Relaxed structures from a DFT study of the aqueous cleavage of the Si-Ge bond of SiH2F-GeH3 (a cluster model of SiGe) by water; 3 further explicit waters

They can include metastable forms and fragments. Learned potentials proposed many of the starting structures.

The reactants' complex (1 F, 1 Ge, 13 H, 4 O and 1 Si atoms, singlet), relaxed in B3LYP-D4 in a continuum of water:
20
pbc="F F F"
F -2.16 -3.053 1.886
Si -1.622 -1.555 1.392
Ge -0.252 -2.058 -0.499
O -0.918 0.807 0.715
O -0.444 1.408 -1.944
O 1.672 1.272 1.327
O 2.238 1.581 -1.337
H -0.92 -1.072 2.599
H -2.894 -0.855 1.117
H -0.945 -1.628 -1.808
H 0.005 -3.579 -0.579
H 1.11 -1.344 -0.419
H -0.623 0.598 -2.446
H -1.482 1.442 1.183
H -0.717 1.189 -1.02
H 1.3 1.551 -1.651
H 0.009 0.99 1.027
H 2.102 0.461 1.64
H 2.56 2.463 -1.577
H 1.981 1.385 0.393

The products' complex (1 F, 1 Ge, 13 H, 4 O and 1 Si atoms, singlet), relaxed in B3LYP-D4 in a continuum of water:
20
pbc="F F F"
F 2.915 0.642 2.768
Si 1.914 -0.265 1.858
Ge -0.082 -2.104 -1.277
O -1.962 1.676 -1.274
O 0.765 1.684 -1.189
O -2.002 0.519 1.226
O 0.762 0.689 1.222
H 2.766 -0.882 0.824
H 1.289 -1.22 2.789
H 0.147 -2.296 0.232
H -1.379 -1.313 -1.504
H -0.194 -3.485 -1.949
H -2.291 1.016 -1.904
H -2.078 1.256 -0.386
H -0.219 1.696 -1.327
H 1.093 0.999 -1.793
H -2.365 1.093 1.918
H -1.026 0.549 1.354
H 0.841 1.082 0.293
H 1.106 -1.336 -1.882

An intermediate (1 F, 1 Ge, 13 H, 4 O and 1 Si atoms, singlet), relaxed in B3LYP-D4 in a continuum of water:
20
pbc="F F F"
F 2.512 -0.484 -3.119
Si 1.286 0.14 -2.125
Ge 1.336 -1.507 -0.389
O 0.315 1.643 1.668
O -1.857 -0.014 2.262
O -0.343 1.106 -0.961
O -2.495 -0.457 -0.368
H 0.188 0.078 -3.113
H 1.906 1.455 -1.857
H -0.019 -2.238 -0.266
H 1.633 -0.87 0.987
H 2.42 -2.58 -0.642
H 0.343 2.544 2.026
H -2.254 -1.366 -0.604
H -1.067 0.561 2.146
H 1.18 1.254 1.879
H -1.536 -0.788 2.749
H -2.321 -0.394 0.605
H -1.147 0.537 -0.828
H -0.08 1.38 -0.051

An intermediate (1 F, 1 Ge, 13 H, 4 O and 1 Si atoms, singlet), relaxed in B3LYP-D4 in a continuum of water:
20
pbc="F F F"
F -0.189 -0.04 -3.802
Si 0.292 -0.556 -2.171
Ge -1.092 1.166 -1.213
O 1.948 0.519 1.27
O -0.007 0.383 2.819
O 0.757 -1.1 -0.438
O -1.094 -1.36 1.42
H 1.72 -0.281 -2.494
H -0.256 -1.914 -2.449
H -0.462 1.888 0.005
H -1.472 2.278 -2.223
H -2.439 0.597 -0.691
H 2.061 1.394 0.866
H 1.558 -0.068 0.546
H -0.518 1.212 2.823
H 0.85 0.536 2.212
H -0.431 -1.328 0.658
H -1.938 -1.065 1.04
H -0.567 -0.345 2.271
H 1.28 -1.917 -0.45

An intermediate (1 F, 1 Ge, 13 H, 4 O and 1 Si atoms, singlet), relaxed in B3LYP-D4 in a continuum of water:
20
pbc="F F F"
F 2.056 0.791 -1.765
Si 0.592 0.799 -2.493
Ge -1.212 -2.48 -0.492
O 2.275 1.643 1.051
O -0.556 0.541 -1.357
O -0.287 1.485 1.086
O -0.96 -0.443 2.619
H 0.431 2.151 -3.051
H 0.63 -0.285 -3.49
H -1.287 -2.67 1.101
H -2.556 -3.281 -0.786
H -0.227 -3.708 -0.726
H 2.626 2.538 1.186
H 2.487 1.421 0.127
H 0.734 1.585 1.139
H -0.794 -0.448 -1.131
H -0.572 0.716 1.716
H -0.47 1.175 0.144
H -1.812 -0.294 3.06
H -1.097 -1.237 2.06
